Relaxed point defects in MgLiCu2AlTe4 (Pnma)

Each is one defect in a periodic cell, named by the atoms that it adds and removes. Nearby atoms may have rearranged, and its site needn't be the most stable one. Unless it was free, the lattice is the bulk crystal's, which may come from another functional.

One interstitial H atom (Al8Cu16HLi8Mg8Te32, charge +1), relaxed in r2SCAN:
73
Lattice="0 8.631 -7.1282 0 8.631 7.1282 15.1208 0 0" pbc="T T T"
Cu 12.679 8.632 -6.182
Te 2.624 8.544 -5.429
Te 13.698 10.804 -5.251
Te 13.825 6.486 -5.217
Te 10.194 8.542 -5.233
Al 1.232 6.489 -4.539
Cu 5.133 8.617 -4.51
Mg 8.703 10.799 -4.446
Li 3.647 10.823 -3.653
Li 11.499 6.477 -3.501
Mg 6.402 6.478 -2.66
Cu 9.943 4.31 -2.621
Cu 9.957 8.654 -2.622
Al 13.739 10.814 -2.637
Cu 9.941 12.942 -2.619
Te 4.916 4.216 -1.869
Te 1.377 6.401 -1.882
Te 4.891 8.747 -1.887
H 1.251 8.993 -1.926
Te 1.208 10.903 -1.852
Te 4.94 12.853 -1.894
Te 8.809 2.164 -1.656
Te 12.439 4.219 -1.671
Te 8.963 6.487 -1.669
Te 12.457 8.744 -1.666
Te 8.81 10.793 -1.654
Te 12.436 12.866 -1.663
Te 8.962 15.119 -1.667
Al 6.284 2.151 -0.941
Cu 2.442 4.247 -0.917
Mg 13.909 6.466 -0.868
Cu 2.427 8.555 -0.939
Al 6.286 10.795 -0.929
Cu 2.561 13.063 -0.879
Mg 13.93 15.129 -0.882
Li 4.047 6.408 -0.013
Li 4.061 15.208 -0.014
Li 11.102 2.169 0.067
Li 11.102 10.801 0.075
Mg 1.141 2.17 0.882
Cu 12.675 4.341 0.942
Al 8.828 6.486 0.956
Cu 12.681 8.628 0.951
Mg 1.13 10.836 1.029
Cu 12.676 12.971 0.953
Al 8.829 15.119 0.957
Te 6.136 2.16 1.686
Te 2.636 4.425 1.694
Te 6.295 6.493 1.676
Te 2.621 8.529 1.672
Te 6.13 10.795 1.694
Te 2.656 13.079 1.705
Te 6.299 15.11 1.685
Te 10.188 4.429 1.897
Te 13.821 6.483 1.918
Te 10.192 8.54 1.893
Te 13.668 10.802 1.906
Te 10.186 13.061 1.894
Cu 5.148 4.348 2.608
Al 1.23 6.469 2.601
Cu 5.124 8.624 2.626
Cu 5.157 12.972 2.648
Mg 8.702 10.798 2.683
Li 3.618 10.809 3.531
Li 11.498 6.49 3.633
Mg 6.407 6.507 4.459
Cu 9.956 8.657 4.506
Al 13.818 10.803 4.533
Te 1.381 6.45 5.24
Te 4.883 8.743 5.246
Te 1.252 10.781 5.213
Te 12.45 8.751 5.46
Cu 2.384 8.637 6.198

One interstitial H atom (Al8Cu16HLi8Mg8Te32, charge -1), loosely relaxed in r2SCAN:
73
Lattice="0 8.631 -7.1282 0 8.631 7.1282 15.1208 0 0" pbc="T T T"
Cu 12.675 8.581 -6.224
Te 2.617 8.522 -5.474
Te 13.835 6.437 -5.251
Te 10.184 8.476 -5.279
Te 13.7 10.733 -5.237
Al 1.249 6.479 -4.522
Cu 5.083 8.592 -4.525
Mg 8.729 10.731 -4.389
Li 11.515 6.443 -3.551
Li 3.549 10.807 -3.586
Cu 9.994 4.248 -2.664
Mg 6.348 6.524 -2.717
Cu 9.972 8.634 -2.655
Al 13.84 10.766 -2.606
Cu 9.951 12.885 -2.599
Te 4.86 4.304 -1.884
Te 1.385 6.513 -1.889
Te 4.889 8.785 -1.888
Te 1.237 10.817 -1.86
Te 8.956 6.448 -1.8
Te 4.879 12.867 -1.837
Te 8.88 2.109 -1.731
Te 12.49 4.219 -1.693
Te 12.447 8.723 -1.678
Te 12.455 12.816 -1.692
Te 8.909 15.054 -1.704
Te 8.816 10.75 -1.613
Cu 2.336 4.338 -0.901
Mg 13.948 6.48 -0.889
Cu 2.403 8.673 -0.912
Al 6.264 10.822 -0.917
Cu 2.396 12.982 -0.904
Mg 13.931 15.092 -0.92
Al 6.825 3.174 -0.527
Li 4.008 15.217 -0.157
Li 3.958 6.486 -0.071
Li 11.106 2.156 0.014
H 7.66 4.504 0.08
Li 11.099 10.722 0.092
Al 8.56 6.013 0.761
Mg 1.14 2.151 0.891
Cu 12.734 4.278 0.925
Mg 1.133 10.785 0.942
Cu 12.682 12.909 0.927
Al 8.8 15.052 0.921
Cu 12.553 8.554 0.979
Te 6.264 15.095 1.633
Te 2.603 4.406 1.704
Te 6.173 6.504 1.713
Te 2.629 8.53 1.705
Te 6.12 10.781 1.704
Te 2.621 13.048 1.712
Te 6.155 2.165 1.783
Te 10.045 8.317 1.787
Te 10.183 12.99 1.845
Te 10.244 4.314 1.908
Te 13.834 6.445 1.895
Te 13.657 10.724 1.881
Al 1.246 6.476 2.624
Mg 8.722 10.667 2.61
Cu 5.128 12.964 2.618
Cu 5.129 4.342 2.683
Cu 5.117 8.631 2.782
Li 11.483 6.427 3.542
Li 3.642 10.711 3.675
Cu 9.949 8.529 4.386
Mg 6.282 6.582 4.511
Al 13.831 10.774 4.508
Te 1.378 6.501 5.245
Te 1.238 10.803 5.236
Te 12.435 8.714 5.415
Te 4.993 8.841 5.353
Cu 2.515 8.668 6.095

One interstitial H atom (Al8Cu16HLi8Mg8Te32, charge -3), loosely relaxed in r2SCAN:
73
Lattice="0 8.631 -7.1282 0 8.631 7.1282 15.1208 0 0" pbc="T T T"
Cu 12.675 8.554 -6.249
Te 2.625 8.53 -5.425
Te 10.179 8.507 -5.353
Te 13.735 10.689 -5.259
Te 13.821 6.412 -5.241
Te 6.103 10.82 -5.214
Al 1.233 6.489 -4.502
Cu 5.087 8.577 -4.417
Mg 8.732 10.739 -4.389
Li 11.445 6.443 -3.62
Li 3.606 10.805 -3.516
Cu 10.023 4.201 -2.781
Cu 9.981 8.661 -2.751
Mg 6.349 6.521 -2.737
Al 13.852 10.761 -2.625
Cu 9.99 12.829 -2.645
Te 8.983 6.434 -1.958
Te 4.825 4.361 -1.854
Te 1.354 6.544 -1.868
Te 1.252 10.83 -1.859
Te 4.897 8.752 -1.803
Te 4.877 12.896 -1.759
Te 8.936 15.054 -1.812
Te 12.493 4.201 -1.713
Te 12.452 8.721 -1.711
Te 12.492 12.828 -1.714
Te 8.81 10.733 -1.629
Cu 2.326 4.373 -0.891
Mg 13.915 6.469 -0.9
Cu 2.411 8.682 -0.88
Cu 2.381 13.004 -0.879
Mg 13.966 15.073 -0.91
Al 6.264 10.82 -0.818
Al 6.801 3.102 -0.497
Li 4.026 15.236 -0.114
Li 11.079 2.129 -0.012
Li 3.989 6.499 0.001
H 7.622 4.467 0.064
Li 11.072 10.692 0.06
Al 8.51 5.928 0.657
Al 8.805 15.063 0.822
Mg 1.166 2.15 0.891
Cu 12.745 4.228 0.909
Cu 12.555 8.537 0.939
Mg 1.108 10.815 0.941
Cu 12.697 12.883 0.895
Te 6.26 15.123 1.633
Te 2.579 4.415 1.721
Te 10.052 8.292 1.697
Te 2.591 8.573 1.739
Te 2.599 13.054 1.73
Te 6.116 6.542 1.802
Te 6.124 10.787 1.819
Te 10.184 12.974 1.754
Te 10.278 4.245 1.895
Te 13.82 6.425 1.883
Te 13.65 10.702 1.879
Al 1.229 6.494 2.623
Mg 8.793 10.63 2.6
Cu 5.117 13.015 2.672
Cu 5.065 4.399 2.782
Cu 5.045 8.636 2.881
Li 11.433 6.41 3.478
Li 3.68 10.782 3.723
Cu 10.014 8.574 4.278
Mg 6.257 6.621 4.541
Al 13.836 10.753 4.509
Te 1.252 10.822 5.237
Te 1.408 6.541 5.252
Te 8.93 10.715 5.339
Te 12.476 8.664 5.392
Te 5.028 8.924 5.455
Cu 2.537 8.705 6.153

One interstitial H atom (Al8Cu16HLi8Mg8Te32, charge -2, atomic moments summing to 0.5 μB), loosely relaxed in r2SCAN:
73
Lattice="0 8.631 -7.1282 0 8.631 7.1282 15.1208 0 0" pbc="T T T"
Cu 12.671 8.568 -6.238
Te 2.625 8.52 -5.454
Te 10.179 8.497 -5.319
Te 6.132 10.807 -5.275
Te 13.827 6.427 -5.246
Te 13.721 10.707 -5.248
Al 1.24 6.482 -4.514
Cu 5.088 8.584 -4.472
Mg 8.732 10.739 -4.381
Li 11.472 6.445 -3.579
Li 3.583 10.809 -3.559
Cu 10 4.231 -2.724
Mg 6.355 6.524 -2.736
Cu 9.976 8.657 -2.709
Al 13.845 10.761 -2.614
Cu 9.973 12.857 -2.611
Te 4.845 4.335 -1.875
Te 1.37 6.525 -1.88
Te 8.967 6.451 -1.893
Te 1.247 10.82 -1.86
Te 4.893 8.764 -1.848
Te 4.884 12.884 -1.802
Te 8.928 15.061 -1.755
Te 12.487 4.211 -1.699
Te 12.445 8.723 -1.689
Te 12.478 12.822 -1.698
Te 8.812 10.743 -1.613
Cu 2.339 4.352 -0.902
Mg 13.929 6.475 -0.896
Cu 2.409 8.674 -0.896
Al 6.262 10.818 -0.871
Cu 2.396 12.989 -0.895
Mg 13.953 15.084 -0.916
Al 6.804 3.125 -0.517
Li 4.02 15.226 -0.145
Li 11.088 2.141 0.011
Li 3.976 6.493 -0.04
H 7.633 4.471 0.072
Li 11.08 10.707 0.09
Al 8.532 5.945 0.704
Mg 1.156 2.146 0.892
Cu 12.739 4.25 0.923
Mg 1.116 10.801 0.942
Cu 12.685 12.899 0.916
Al 8.805 15.059 0.874
Cu 12.541 8.551 0.971
Te 6.26 15.109 1.626
Te 2.592 4.409 1.709
Te 10.042 8.31 1.744
Te 2.602 8.555 1.721
Te 2.612 13.052 1.719
Te 6.135 6.53 1.761
Te 6.12 10.778 1.758
Te 10.181 12.982 1.801
Te 10.272 4.265 1.919
Te 13.826 6.437 1.888
Te 13.65 10.716 1.883
Al 1.237 6.482 2.62
Mg 8.758 10.645 2.607
Cu 5.127 12.986 2.641
Cu 5.1 4.373 2.728
Cu 5.069 8.635 2.836
Li 11.453 6.419 3.514
Li 3.659 10.75 3.694
Cu 9.989 8.561 4.328
Mg 6.276 6.609 4.522
Al 13.832 10.768 4.511
Te 1.4 6.519 5.246
Te 1.246 10.811 5.237
Te 12.46 8.691 5.404
Te 5.022 8.897 5.408
Te 8.906 10.727 5.364
Cu 2.533 8.686 6.119

One interstitial H atom (Al8Cu16HLi8Mg8Te32, atomic moments summing to 0.7 μB), loosely relaxed in r2SCAN:
73
Lattice="0 8.631 -7.1282 0 8.631 7.1282 15.1208 0 0" pbc="T T T"
Cu 12.701 8.692 -6.211
Te 2.672 8.522 -5.464
Te 13.851 6.542 -5.253
Te 10.212 8.558 -5.262
Al 1.271 6.479 -4.577
Cu 5.186 8.611 -4.495
Mg 8.719 10.821 -4.462
Li 3.622 10.77 -3.612
Li 11.534 6.487 -3.536
Mg 6.418 6.529 -2.687
Al 13.847 10.864 -2.664
Cu 9.969 12.979 -2.656
Cu 9.989 4.337 -2.637
Cu 9.962 8.682 -2.647
Te 1.261 10.785 -1.953
Te 4.957 4.22 -1.908
Te 1.446 6.345 -1.948
Te 4.91 8.745 -1.897
Te 4.942 12.831 -1.897
Te 12.478 8.788 -1.757
Te 8.84 2.187 -1.694
Te 12.495 4.28 -1.693
Te 8.982 6.506 -1.692
Te 8.853 10.835 -1.667
Te 12.459 12.891 -1.699
Te 8.975 15.154 -1.701
Al 6.31 2.159 -0.979
Al 6.314 10.756 -0.983
Cu 2.496 4.23 -0.922
Mg 14.041 6.539 -0.889
Cu 2.443 12.876 -0.935
Mg 13.959 15.148 -0.917
Cu 1.411 8.55 -0.633
Li 3.911 6.618 -0.115
Li 4.011 15.08 -0.078
Li 11.124 2.216 0.029
H 15.028 8.59 -0.008
Li 11.205 10.732 0.057
Cu 13.509 8.705 0.674
Mg 1.182 2.152 0.891
Cu 12.682 4.396 0.908
Al 8.829 6.537 0.939
Mg 1.109 10.812 0.898
Cu 12.639 13.06 0.91
Al 8.827 15.139 0.929
Te 6.286 6.464 1.623
Te 6.159 10.78 1.649
Te 6.301 15.105 1.64
Te 6.162 2.146 1.651
Te 2.675 4.41 1.679
Te 2.607 8.506 1.716
Te 2.663 13.04 1.672
Te 13.719 2.238 1.842
Te 10.267 8.548 1.845
Te 10.186 4.458 1.859
Te 13.692 10.942 1.928
Te 10.178 13.082 1.87
Te 13.846 6.468 1.966
Cu 5.174 4.318 2.621
Al 1.272 6.427 2.646
Cu 5.157 8.61 2.59
Mg 8.73 10.76 2.635
Cu 5.174 12.953 2.608
Li 3.607 10.81 3.497
Li 11.501 6.504 3.614
Mg 6.41 6.467 4.414
Cu 9.975 8.686 4.446
Al 13.867 10.836 4.555
Te 4.926 8.736 5.21
Te 1.289 10.749 5.224
Te 1.423 6.417 5.267
Te 12.475 8.78 5.436
Cu 2.438 8.602 6.181
